Relaxed point defects in NCa3Cl3 (I4132)

Each is one defect in a periodic cell, named by the atoms that it adds and removes. Nearby atoms may have rearranged, and its site needn't be the most stable one. Unless it was free, the lattice is the bulk crystal's, which may come from another functional.

N in place of one Ca atom (Ca23Cl24N9, charge -3), loosely relaxed in r2SCAN:
56
Lattice="0 0 -10.733 0 10.733 0 10.733 0 0" pbc="T T T"
N 1.359 1.485 -9.722
Ca 6.926 4.045 -9.596
Ca 3.729 1.435 -9.52
Cl 6.702 1.347 -9.437
Ca 9.699 1.581 -9.358
Ca 1.164 3.807 -9.374
N 9.356 4.048 -9.421
Cl 4.051 4.139 -9.399
Cl 1.377 6.648 -9.424
Cl 6.72 6.778 -9.413
Cl 3.995 9.44 -9.409
Cl 9.437 9.427 -9.36
Ca 9.44 6.522 -9.102
Ca 1.352 9.938 -8.9
Ca 9.401 4.132 -6.882
Cl 4.264 1.412 -6.768
Cl 6.768 9.413 -6.757
Cl 9.173 1.39 -6.731
Cl 1.362 3.891 -6.685
Cl 6.654 4.043 -6.718
N 9.333 6.536 -6.676
Ca 1.162 6.632 -6.651
Cl 4.119 6.712 -6.744
N 1.341 8.752 -6.622
Ca 9.832 9.401 -6.635
N 1.386 10.202 -6.597
Ca 6.954 6.738 -6.514
Ca 3.647 9.491 -6.539
Ca 9.224 6.731 -4.272
Ca 1.483 9.497 -4.347
Cl 6.711 1.404 -4.06
Cl 4 4.118 -4.075
Ca 4.181 7.014 -4.055
Ca 6.475 9.261 -4.082
Ca 3.939 1.211 -3.995
Cl 1.273 1.484 -3.958
Cl 9.399 4.018 -3.984
N 6.706 6.749 -4.009
Cl 9.362 9.436 -3.954
N 4.056 9.452 -4.022
Cl 1.339 6.692 -3.889
Ca 6.701 4.29 -3.838
Ca 6.709 6.554 -1.566
Ca 3.988 9.714 -1.591
Cl 9.316 1.35 -1.352
N 4.062 1.434 -1.426
Ca 6.459 1.585 -1.374
Ca 4.198 3.858 -1.373
Cl 1.339 4.15 -1.376
N 6.698 4.086 -1.366
Cl 1.321 9.402 -1.373
Ca 1.528 1.395 -1.266
Cl 4.018 6.784 -1.328
Cl 9.4 6.779 -1.326
Cl 6.712 9.432 -1.341
Ca 9.202 4.061 -1.122

N in place of one Ca atom (Ca23Cl24N9, charge +2, atomic moments summing to 0.7 μB), loosely relaxed in r2SCAN:
56
Lattice="0 0 -10.733 0 10.733 0 10.733 0 0" pbc="T T T"
Ca 3.924 1.29 -9.612
Ca 1.347 9.181 -9.609
Ca 6.82 4.028 -9.504
Cl 4.014 9.334 -9.479
Cl 9.41 9.315 -9.451
Cl 6.655 1.282 -9.376
Cl 3.92 3.98 -9.297
Cl 1.367 6.527 -9.294
Cl 6.677 6.733 -9.304
Ca 9.367 1.464 -9.209
Ca 1.061 3.758 -9.196
N 9.398 3.898 -9.237
Ca 9.359 6.394 -9.063
N 1.311 0.823 -8.909
N 1.302 0.282 -7.75
N 1.387 9.844 -7.24
Cl 4.116 1.445 -6.837
Ca 9.489 9.178 -6.761
Cl 6.757 9.41 -6.773
Ca 9.337 3.978 -6.724
Cl 3.914 6.852 -6.734
Cl 9.284 1.225 -6.597
Cl 1.315 3.862 -6.577
Cl 6.63 4.022 -6.628
Ca 1.096 6.467 -6.582
N 9.462 6.747 -6.639
Ca 4.044 9.564 -6.597
Ca 6.914 6.696 -6.435
Ca 1.62 9.586 -4.286
Cl 1.368 1.473 -4.205
N 4.017 9.543 -4.159
Ca 4.083 1.322 -4.089
Ca 9.216 6.777 -4.122
Cl 9.495 9.489 -4.071
Cl 6.79 1.427 -4.029
Cl 3.981 4.163 -3.989
N 6.729 6.803 -3.983
Cl 1.366 6.894 -3.973
Ca 4.25 7.023 -4.029
Ca 6.596 9.283 -4.028
Cl 9.437 4.064 -3.884
Ca 6.708 4.311 -3.744
Ca 4.056 9.728 -1.662
Ca 1.592 1.485 -1.602
Ca 6.709 6.601 -1.451
Cl 1.313 9.505 -1.525
Ca 6.499 1.619 -1.358
N 3.954 1.419 -1.312
Ca 4.202 3.936 -1.276
N 6.69 4.07 -1.252
Cl 3.977 6.836 -1.314
Cl 6.74 9.484 -1.323
Cl 9.509 1.321 -1.189
Cl 1.318 4.088 -1.158
Cl 9.441 6.74 -1.22
Ca 9.168 4.025 -1.026

N in place of one Ca atom (Ca23Cl24N9, charge -2, atomic moments summing to 0.6 μB), loosely relaxed in r2SCAN:
56
Lattice="0 0 -10.733 0 10.733 0 10.733 0 0" pbc="T T T"
N 1.34 1.496 -9.78
Ca 6.931 4.075 -9.601
Ca 3.714 1.449 -9.535
Cl 1.365 6.703 -9.451
Cl 6.697 1.389 -9.39
Ca 9.683 1.596 -9.38
Ca 1.169 3.834 -9.387
Cl 4.05 4.148 -9.384
N 9.37 4.085 -9.407
Cl 6.698 6.793 -9.4
Cl 4.048 9.479 -9.419
Cl 9.31 9.466 -9.426
Ca 1.295 9.872 -9.389
Ca 9.42 6.571 -9.158
N 1.313 9.24 -7.314
Ca 9.417 4.161 -6.912
Cl 3.968 1.408 -6.719
Cl 9.443 1.357 -6.715
Cl 1.372 4.061 -6.694
Cl 6.68 4.064 -6.723
N 9.377 6.701 -6.701
Ca 1.114 6.779 -6.69
Cl 4.034 6.793 -6.743
Ca 9.731 9.293 -6.676
Cl 6.7 9.46 -6.73
Ca 6.932 6.777 -6.518
Ca 3.595 9.504 -6.51
N 1.317 9.044 -5.998
Ca 9.216 6.75 -4.257
Cl 6.721 1.413 -4.072
Cl 4.011 4.101 -4.065
Cl 1.291 1.29 -4.045
Cl 9.41 4.034 -4.016
N 6.716 6.746 -4.024
Ca 4.231 6.989 -4.035
Ca 6.491 9.267 -4.039
Ca 3.983 1.193 -3.903
Cl 1.352 6.584 -3.912
Ca 1.551 9.322 -3.879
N 4.065 9.431 -3.91
Cl 9.328 9.439 -3.932
Ca 6.712 4.285 -3.84
Ca 6.719 6.578 -1.559
Ca 4.088 9.717 -1.501
N 4.072 1.445 -1.403
Cl 9.345 1.385 -1.388
Ca 6.495 1.616 -1.355
Ca 4.23 3.88 -1.358
N 6.722 4.115 -1.365
Cl 1.352 4.185 -1.393
Ca 1.544 1.47 -1.317
Cl 4.023 6.78 -1.313
Cl 9.417 6.795 -1.341
Cl 1.346 9.375 -1.258
Cl 6.779 9.46 -1.315
Ca 9.21 4.084 -1.13

Ca in place of one Cl atom (Ca25Cl23N8, charge +1), loosely relaxed in r2SCAN:
56
Lattice="0 0 -10.733 0 10.733 0 10.733 0 0" pbc="T T T"
Ca 3.853 1.327 -9.527
Ca 1.16 3.845 -9.53
Ca 6.892 4.024 -9.516
Cl 1.367 6.698 -9.409
Cl 6.667 6.737 -9.353
Cl 9.363 9.39 -9.397
N 1.349 1.318 -9.334
Cl 6.717 1.318 -9.298
Ca 9.596 1.532 -9.35
Cl 4.032 4.042 -9.26
N 9.392 4.037 -9.35
Cl 4.05 9.342 -9.342
Ca 9.382 6.537 -9.182
Ca 1.338 9.571 -9.188
Ca 1.348 1.114 -6.93
Ca 9.368 4.241 -6.944
Cl 3.999 6.667 -6.671
N 9.393 6.72 -6.668
Ca 1.13 6.948 -6.725
Ca 9.571 9.217 -6.688
N 1.342 9.373 -6.656
Cl 6.704 9.425 -6.698
Cl 4.04 1.377 -6.629
Cl 9.386 1.369 -6.625
Cl 6.679 4 -6.625
Cl 1.357 4.03 -6.54
Ca 6.893 6.714 -6.503
Ca 3.836 9.393 -6.491
Ca 9.112 6.766 -4.198
Ca 1.561 9.405 -4.201
Cl 1.309 1.356 -4.014
Cl 6.756 1.366 -4.018
Cl 3.999 4.026 -4.036
Cl 9.398 3.993 -4.015
N 6.71 6.709 -3.989
Ca 4.293 6.97 -3.988
Ca 6.546 9.23 -3.984
N 4.03 9.391 -3.99
Cl 9.421 9.444 -3.968
Cl 1.328 6.703 -3.935
Ca 4.077 1.077 -3.751
Ca 6.702 4.227 -3.74
Ca 1.327 4.025 -3.561
Ca 6.708 6.496 -1.469
Ca 4.029 9.567 -1.46
N 4.064 1.299 -1.293
Cl 9.361 1.271 -1.324
Ca 6.529 1.503 -1.285
N 6.695 4.019 -1.302
Cl 3.978 6.673 -1.308
Cl 9.435 6.703 -1.342
Cl 1.313 9.368 -1.34
Cl 6.741 9.359 -1.275
Ca 4.219 3.791 -1.226
Ca 1.537 1.365 -1.04
Ca 9.199 3.993 -1.045

Ca in place of one Cl atom (Ca25Cl23N8, charge +3), loosely relaxed in r2SCAN:
56
Lattice="0 0 -10.733 0 10.733 0 10.733 0 0" pbc="T T T"
Ca 3.854 1.343 -9.509
N 1.334 1.366 -9.378
Ca 9.553 1.504 -9.35
Ca 1.105 3.797 -9.352
Ca 6.841 4.032 -9.449
N 9.405 4.02 -9.359
Cl 1.364 6.636 -9.426
Cl 6.661 6.736 -9.353
Cl 9.376 9.392 -9.406
Cl 6.705 1.325 -9.302
Cl 3.948 4.07 -9.31
Cl 4.051 9.361 -9.348
Ca 9.373 6.56 -9.174
Ca 1.347 9.499 -9.179
Ca 1.332 1.046 -6.947
Ca 9.31 4.257 -6.948
Cl 1.384 4.024 -6.671
N 9.397 6.711 -6.663
Ca 1.128 6.984 -6.731
Ca 9.535 9.238 -6.68
N 1.34 9.379 -6.67
Cl 6.701 9.44 -6.695
Cl 3.999 1.407 -6.612
Cl 9.404 1.408 -6.606
Cl 6.637 4.001 -6.609
Cl 3.982 6.657 -6.649
Ca 6.879 6.728 -6.504
Ca 3.866 9.396 -6.495
Ca 9.116 6.795 -4.196
Ca 1.572 9.39 -4.202
Ca 1.362 4.026 -4.06
Cl 6.773 1.393 -3.99
N 6.718 6.708 -3.965
Ca 4.31 6.99 -3.982
Ca 6.577 9.256 -3.986
N 4.035 9.402 -3.966
Cl 9.449 9.466 -3.951
Cl 1.301 1.388 -3.914
Cl 3.988 4.026 -3.949
Cl 9.454 4.002 -3.929
Cl 1.336 6.665 -3.903
Ca 4.095 1.069 -3.763
Ca 6.715 4.255 -3.774
Ca 6.714 6.57 -1.467
Ca 4.043 9.52 -1.462
Cl 9.499 1.41 -1.372
N 3.989 1.363 -1.29
Ca 6.543 1.48 -1.277
N 6.699 4.023 -1.282
Cl 3.948 6.612 -1.308
Cl 9.484 6.662 -1.339
Cl 1.325 9.242 -1.326
Cl 6.76 9.398 -1.265
Ca 4.387 3.806 -1.213
Ca 1.556 1.135 -1.005
Ca 9.017 4.033 -1.01

Ca in place of one Cl atom (Ca25Cl23N8, charge +2, atomic moments summing to 0.2 μB), loosely relaxed in r2SCAN:
56
Lattice="0 0 -10.733 0 10.733 0 10.733 0 0" pbc="T T T"
Ca 3.853 1.334 -9.515
Ca 6.859 4.023 -9.49
N 1.34 1.347 -9.359
Ca 9.57 1.519 -9.351
Ca 1.128 3.811 -9.413
N 9.397 4.031 -9.356
Cl 1.37 6.661 -9.417
Cl 6.672 6.732 -9.356
Cl 9.371 9.395 -9.402
Cl 6.708 1.318 -9.3
Cl 3.984 4.055 -9.286
Cl 4.054 9.352 -9.349
Ca 9.385 6.549 -9.175
Ca 1.346 9.536 -9.187
Ca 1.344 1.083 -6.937
Ca 9.344 4.239 -6.945
Cl 3.989 6.662 -6.659
N 9.392 6.707 -6.664
Ca 1.128 6.968 -6.73
Ca 9.554 9.218 -6.687
N 1.339 9.382 -6.663
Cl 6.702 9.43 -6.695
Cl 4.026 1.388 -6.623
Cl 9.394 1.375 -6.62
Cl 1.362 4.027 -6.56
Cl 6.666 4.002 -6.621
Ca 6.885 6.721 -6.506
Ca 3.849 9.393 -6.497
Ca 9.115 6.778 -4.197
Ca 1.57 9.394 -4.198
Cl 1.302 1.356 -3.978
Cl 6.761 1.383 -4.002
Cl 3.999 4.022 -4.003
Cl 9.414 3.991 -3.979
N 6.715 6.712 -3.976
Ca 4.302 6.981 -3.985
Ca 6.565 9.248 -3.985
N 4.034 9.395 -3.98
Cl 9.436 9.449 -3.964
Cl 1.332 6.683 -3.923
Ca 4.084 1.071 -3.762
Ca 1.34 4.013 -3.772
Ca 6.706 4.249 -3.761
Ca 6.71 6.532 -1.471
Ca 4.029 9.554 -1.464
N 4.036 1.334 -1.293
Cl 9.425 1.331 -1.347
Ca 6.543 1.49 -1.28
N 6.699 4.017 -1.292
Cl 3.963 6.645 -1.309
Cl 9.46 6.675 -1.34
Cl 1.314 9.352 -1.331
Cl 6.743 9.377 -1.27
Ca 4.301 3.799 -1.224
Ca 1.559 1.308 -1.035
Ca 9.109 4.005 -1.035

Ca in place of one N atom (Ca25Cl24N7, charge +1), relaxed in r2SCAN:
56
Lattice="0 0 -10.733 0 10.733 0 10.733 0 0" pbc="T T T"
Ca 4.041 1.351 -9.595
Ca 6.91 4.119 -9.56
Cl 6.764 1.35 -9.36
Ca 1.123 4.043 -9.365
Cl 1.37 6.757 -9.394
Cl 6.708 6.828 -9.382
Cl 4.15 9.383 -9.383
Cl 9.418 9.477 -9.36
Ca 9.448 1.701 -9.266
Cl 4.028 4.064 -9.338
N 9.41 4.089 -9.34
Ca 9.387 6.543 -9.072
Ca 1.469 9.44 -9.032
Ca 9.418 4.245 -6.814
Ca 1.373 1.137 -6.684
Cl 4.088 1.4 -6.713
Cl 1.399 4.026 -6.652
Cl 6.706 4.009 -6.694
Cl 4.042 6.707 -6.716
N 9.418 6.721 -6.65
Ca 9.649 9.197 -6.657
Cl 6.786 9.441 -6.729
Cl 9.4 1.347 -6.59
Ca 1.156 6.897 -6.625
N 1.397 9.42 -6.649
Ca 6.915 6.725 -6.483
Ca 3.907 9.418 -6.492
Ca 9.218 6.696 -4.222
Ca 1.656 9.393 -4.2
Cl 1.343 1.384 -3.969
Cl 6.817 1.351 -4.024
Cl 4.019 4.045 -4.03
Cl 9.447 4.001 -3.951
N 6.744 6.744 -3.986
Ca 4.253 6.917 -4.005
Ca 6.501 9.213 -4.04
N 4.083 9.425 -4.007
Cl 9.42 9.48 -3.954
Cl 1.354 6.714 -3.914
Ca 4.105 1.163 -3.849
Ca 6.733 4.252 -3.831
Ca 6.694 6.498 -1.518
Ca 4.067 9.641 -1.537
N 4.091 1.387 -1.315
Cl 9.483 1.376 -1.312
Ca 1.714 1.455 -1.284
Ca 6.519 1.663 -1.348
Ca 4.246 3.915 -1.319
Cl 1.349 4.129 -1.338
N 6.728 4.079 -1.314
Cl 4.008 6.782 -1.285
Cl 9.467 6.79 -1.305
Cl 1.357 9.413 -1.258
Cl 6.772 9.429 -1.254
Ca 9.436 9.452 -1.284
Ca 9.192 4.088 -1.099

Ca in place of one N atom (Ca25Cl24N7, charge +3), loosely relaxed in r2SCAN:
56
Lattice="0 0 -10.733 0 10.733 0 10.733 0 0" pbc="T T T"
Ca 4.039 1.358 -9.592
Ca 6.854 4.123 -9.529
Cl 6.77 1.347 -9.374
Ca 1.14 4.04 -9.378
Cl 1.359 6.77 -9.386
Cl 6.715 6.831 -9.391
Cl 4.141 9.389 -9.397
Ca 9.464 1.716 -9.25
Cl 4.017 4.064 -9.346
N 9.412 4.071 -9.349
Cl 9.431 9.452 -9.342
Ca 9.377 6.506 -9.053
Ca 1.484 9.464 -9.016
Ca 9.407 4.231 -6.784
Ca 1.356 1.137 -6.694
Cl 4.062 1.39 -6.715
Cl 1.388 4.014 -6.672
Cl 6.699 4.01 -6.684
Cl 4.049 6.7 -6.72
N 1.383 9.408 -6.661
Cl 6.796 9.449 -6.729
Cl 9.387 1.341 -6.592
N 9.441 6.733 -6.648
Ca 1.203 6.852 -6.61
Ca 9.644 9.19 -6.641
Ca 6.898 6.723 -6.493
Ca 3.947 9.409 -6.507
Ca 9.203 6.682 -4.235
Ca 1.68 9.379 -4.225
Cl 6.833 1.345 -4.017
Cl 1.349 1.361 -3.964
Cl 4.01 4.048 -4.035
N 6.741 6.742 -3.994
Ca 4.243 6.897 -4.006
Ca 6.498 9.205 -4.05
N 4.085 9.44 -4.005
Ca 4.124 1.202 -3.878
Cl 9.45 4.002 -3.935
Cl 1.345 6.716 -3.903
Cl 9.446 9.467 -3.944
Ca 6.723 4.243 -3.836
Ca 6.68 6.499 -1.531
Ca 4.092 9.642 -1.547
Ca 6.504 1.681 -1.356
N 4.067 1.382 -1.32
Cl 9.45 1.391 -1.303
Ca 1.712 1.484 -1.27
Ca 4.23 3.945 -1.327
Cl 1.34 4.143 -1.346
N 6.733 4.086 -1.291
Cl 4 6.795 -1.281
Cl 9.467 6.787 -1.287
Cl 1.391 9.431 -1.28
Cl 6.789 9.449 -1.265
Ca 9.457 9.458 -1.276
Ca 9.189 4.091 -1.088

Ca in place of one N atom (Ca25Cl24N7, charge +5), relaxed in r2SCAN:
56
Lattice="0 0 -10.733 0 10.733 0 10.733 0 0" pbc="T T T"
Ca 4.218 1.323 -9.669
Ca 6.759 4.173 -9.554
Cl 6.758 1.335 -9.395
Cl 3.878 3.961 -9.356
Ca 1.064 4.215 -9.412
Cl 1.339 6.756 -9.397
Cl 6.691 6.867 -9.392
Cl 4.144 9.408 -9.399
N 9.433 4.074 -9.342
Cl 9.581 9.61 -9.322
Ca 9.25 1.791 -9.178
Ca 9.327 6.54 -9.031
Ca 1.556 9.248 -8.942
Cl 3.958 1.378 -6.856
Cl 1.379 3.878 -6.773
Ca 9.396 4.237 -6.751
Cl 6.691 4 -6.725
Cl 4.006 6.691 -6.732
N 1.394 9.434 -6.66
Cl 6.806 9.448 -6.741
Cl 9.405 1.332 -6.59
N 9.452 6.715 -6.642
Ca 1.176 6.76 -6.559
Ca 9.626 9.157 -6.619
Ca 1.32 1.065 -6.515
Ca 6.854 6.719 -6.487
Ca 3.986 9.396 -6.494
Ca 9.194 6.677 -4.21
Ca 1.7 9.326 -4.193
Ca 6.521 9.194 -4.057
Ca 4.173 1.18 -3.972
Cl 1.336 1.338 -3.975
Cl 6.867 1.342 -4.042
Cl 3.999 4.01 -4.043
N 6.732 6.731 -4.002
Ca 4.249 6.858 -4.015
N 4.09 9.455 -4.016
Cl 9.447 3.993 -3.931
Ca 6.717 4.247 -3.877
Cl 1.343 6.69 -3.866
Cl 9.483 9.466 -3.917
Ca 4.115 9.622 -1.574
Ca 1.789 1.555 -1.482
Ca 6.676 6.523 -1.54
Ca 6.541 1.703 -1.406
N 4.072 1.392 -1.301
Ca 4.238 3.981 -1.338
Cl 1.334 4.144 -1.327
N 6.718 4.092 -1.278
Cl 3.992 6.802 -1.285
Cl 6.817 9.487 -1.269
Ca 9.468 9.468 -1.265
Cl 9.605 1.411 -1.154
Cl 9.465 6.817 -1.248
Ca 9.159 4.114 -1.111
Cl 1.411 9.581 -1.126

Ca in place of one N atom (Ca25Cl24N7, charge -1), relaxed in r2SCAN:
56
Lattice="0 0 -10.733 0 10.733 0 10.733 0 0" pbc="T T T"
Ca 0.16 0.156 -10.579
Ca 3.849 1.243 -9.741
Ca 6.788 4.109 -9.552
Ca 0.993 3.854 -9.489
Cl 6.563 1.349 -9.366
Cl 3.933 3.981 -9.384
Cl 1.365 6.567 -9.385
Cl 9.228 9.185 -9.44
N 9.245 4.1 -9.26
Cl 6.65 6.777 -9.334
Cl 4.278 9.273 -9.294
Ca 9.202 1.755 -9.155
Ca 9.358 6.483 -9.103
Ca 1.584 9.202 -8.976
Ca 1.242 0.991 -6.88
Cl 3.979 1.351 -6.801
Cl 1.351 3.93 -6.753
Ca 9.379 4.257 -6.796
Ca 9.687 9.232 -6.754
Cl 4.081 6.656 -6.691
Cl 6.793 9.46 -6.688
Cl 6.655 4.041 -6.647
N 9.429 6.707 -6.63
Ca 1.175 6.785 -6.623
N 1.474 9.243 -6.633
Cl 9.271 1.439 -6.46
Ca 6.952 6.752 -6.45
Ca 3.939 9.379 -6.475
Cl 1.347 1.365 -4.168
Ca 9.252 6.763 -4.162
Ca 1.629 9.358 -4.249
Cl 6.778 1.398 -4.082
Cl 4.039 4.086 -4.079
Cl 1.403 6.65 -3.957
N 6.761 6.757 -3.975
Ca 4.289 6.955 -3.981
Ca 6.569 9.247 -3.97
N 4.101 9.432 -4.026
Cl 9.453 9.463 -4.016
Ca 4.111 1.18 -3.946
Cl 9.459 4.045 -3.942
Ca 6.75 4.284 -3.777
Cl 9.182 1.293 -1.5
N 4.101 1.475 -1.489
Ca 1.76 1.586 -1.533
Cl 1.439 4.279 -1.46
Ca 6.762 6.574 -1.485
Cl 1.295 9.221 -1.55
Ca 3.978 9.685 -1.501
Ca 6.483 1.633 -1.374
Ca 4.259 3.941 -1.355
N 6.707 4.105 -1.3
Cl 9.462 6.716 -1.277
Cl 4.045 6.792 -1.272
Cl 6.715 9.457 -1.27
Ca 9.232 3.979 -1.049

Ca in place of one N atom (Ca25Cl24N7, charge -3), loosely relaxed in r2SCAN:
56
Lattice="0 0 -10.733 0 10.733 0 10.733 0 0" pbc="T T T"
Ca 4.098 1.277 -9.644
Ca 6.872 4.064 -9.619
Ca 1.093 4.104 -9.457
Cl 6.725 1.308 -9.368
Ca 1.37 1.375 -9.359
Cl 4.092 4.092 -9.353
N 9.292 4.13 -9.398
Cl 1.365 6.728 -9.427
Cl 6.641 6.766 -9.403
Cl 4.182 9.227 -9.398
Cl 9.303 9.326 -9.431
Ca 9.36 1.582 -9.344
Ca 9.344 6.556 -9.17
Ca 1.388 9.362 -9.162
Ca 9.417 4.176 -6.959
Cl 6.678 4.003 -6.704
Cl 4.032 6.682 -6.727
N 9.375 6.709 -6.696
Ca 1.116 6.872 -6.673
Ca 9.633 9.241 -6.733
Cl 6.701 9.412 -6.73
Ca 1.278 1.091 -6.633
Cl 9.225 1.344 -6.554
Cl 4.095 1.387 -6.645
Cl 1.384 4.093 -6.644
N 1.337 9.297 -6.612
Ca 3.773 9.42 -6.563
Ca 6.926 6.706 -6.52
Ca 9.193 6.708 -4.246
Ca 1.561 9.345 -4.186
Cl 6.764 1.346 -4.094
Cl 4.007 4.022 -4.059
Cl 1.308 1.367 -4.009
Cl 9.414 4.003 -4.031
Cl 1.342 6.643 -3.971
N 6.708 6.711 -4.036
Ca 4.224 6.917 -4.023
Ca 6.486 9.194 -4.023
N 4.037 9.367 -4.03
Cl 9.378 9.411 -3.993
Ca 4.062 1.109 -3.868
Ca 6.708 4.229 -3.812
Ca 6.703 6.49 -1.553
Cl 1.342 4.182 -1.509
Ca 4.003 9.635 -1.5
N 4.13 1.344 -1.443
Cl 9.325 1.305 -1.426
Ca 1.586 1.392 -1.378
Ca 6.555 1.564 -1.392
N 6.706 4.039 -1.362
Cl 9.406 6.742 -1.353
Cl 1.305 9.307 -1.416
Ca 4.178 3.782 -1.32
Cl 4 6.709 -1.317
Cl 6.742 9.381 -1.32
Ca 9.239 4.002 -1.103

Ca in place of one N atom (Ca25Cl24N7, charge +2, atomic moments summing to 0.3 μB), relaxed in r2SCAN:
56
Lattice="0 0 -10.733 0 10.733 0 10.733 0 0" pbc="T T T"
Ca 4.073 1.368 -9.567
Ca 6.896 4.103 -9.538
Cl 6.807 1.341 -9.385
Ca 9.537 1.646 -9.363
Ca 1.163 4.072 -9.373
N 9.434 4.08 -9.366
Cl 1.35 6.803 -9.393
Cl 6.696 6.803 -9.383
Cl 4.072 9.385 -9.392
Cl 4.038 4.08 -9.338
Cl 9.269 9.339 -9.258
Ca 1.368 9.54 -9.088
Ca 9.37 6.512 -9.047
Ca 9.417 4.213 -6.821
Ca 1.356 1.162 -6.658
Cl 9.386 1.344 -6.659
Cl 4.064 1.399 -6.686
Cl 1.397 4.045 -6.666
Cl 6.707 4.019 -6.685
Cl 4.05 6.706 -6.711
Cl 6.775 9.451 -6.71
N 9.435 6.727 -6.635
Ca 1.198 6.9 -6.633
Ca 9.637 9.198 -6.606
N 1.368 9.431 -6.648
Ca 6.915 6.731 -6.485
Ca 3.913 9.417 -6.521
Ca 9.214 6.689 -4.218
Ca 1.685 9.366 -4.218
Cl 6.795 1.359 -4.037
Cl 4.014 4.047 -4.027
Cl 9.449 4.016 -3.961
N 6.74 6.744 -3.992
Ca 4.252 6.915 -4.004
Ca 6.514 9.218 -4.039
N 4.097 9.436 -4.008
Cl 1.341 1.35 -3.931
Cl 1.354 6.695 -3.938
Cl 9.467 9.463 -3.897
Ca 4.099 1.193 -3.835
Ca 6.728 4.25 -3.822
Cl 9.34 1.475 -1.465
Ca 6.698 6.513 -1.522
Ca 4.135 9.628 -1.528
Ca 6.507 1.69 -1.36
Cl 1.335 4.076 -1.351
Cl 1.48 9.272 -1.383
N 4.071 1.36 -1.301
Ca 4.203 3.911 -1.317
N 6.723 4.101 -1.296
Cl 4.019 6.765 -1.285
Cl 9.472 6.834 -1.271
Cl 6.857 9.466 -1.272
Ca 1.646 1.368 -1.198
Ca 9.572 9.566 -1.158
Ca 9.201 4.128 -1.101

Ca in place of one N atom (Ca25Cl24N7, charge +4, atomic moments summing to 0.2 μB), relaxed in r2SCAN:
56
Lattice="0 0 -10.733 0 10.733 0 10.733 0 0" pbc="T T T"
Ca 4.136 1.348 -9.63
Ca 6.808 4.141 -9.546
Cl 6.768 1.344 -9.377
Ca 1.103 4.135 -9.387
Cl 1.356 6.767 -9.388
Cl 6.713 6.841 -9.386
Cl 4.135 9.405 -9.397
Cl 3.951 4.024 -9.346
N 9.428 4.068 -9.344
Cl 9.495 9.52 -9.344
Ca 9.361 1.749 -9.221
Ca 9.361 6.52 -9.043
Ca 1.513 9.361 -8.985
Cl 4.022 1.388 -6.782
Ca 9.404 4.231 -6.766
Cl 1.387 3.951 -6.711
Cl 6.699 4.008 -6.707
Cl 4.028 6.699 -6.725
N 1.388 9.428 -6.666
Cl 6.8 9.446 -6.736
Ca 1.347 1.104 -6.597
Cl 9.404 1.334 -6.6
N 9.446 6.723 -6.647
Ca 1.188 6.809 -6.591
Ca 9.633 9.169 -6.633
Ca 6.875 6.721 -6.485
Ca 3.965 9.404 -6.501
Ca 9.201 6.677 -4.225
Ca 1.691 9.361 -4.213
Ca 6.509 9.203 -4.056
Cl 6.841 1.345 -4.018
Cl 1.344 1.355 -3.964
Cl 4.007 4.028 -4.034
N 6.739 6.739 -3.993
Ca 4.248 6.876 -4.013
N 4.088 9.447 -4.009
Ca 4.141 1.189 -3.924
Cl 9.446 3.998 -3.932
Ca 6.72 4.247 -3.859
Cl 1.345 6.714 -3.891
Cl 9.465 9.464 -3.932
Ca 4.1 9.633 -1.562
Ca 6.676 6.509 -1.53
Ca 1.748 1.512 -1.371
Ca 6.52 1.691 -1.372
N 4.067 1.389 -1.306
Ca 4.231 3.966 -1.329
Cl 1.335 4.134 -1.329
N 6.724 4.088 -1.288
Cl 3.997 6.8 -1.287
Cl 9.465 6.801 -1.269
Cl 6.801 9.466 -1.269
Ca 9.454 9.455 -1.279
Cl 9.518 1.39 -1.239
Cl 1.389 9.495 -1.215
Ca 9.17 4.101 -1.099
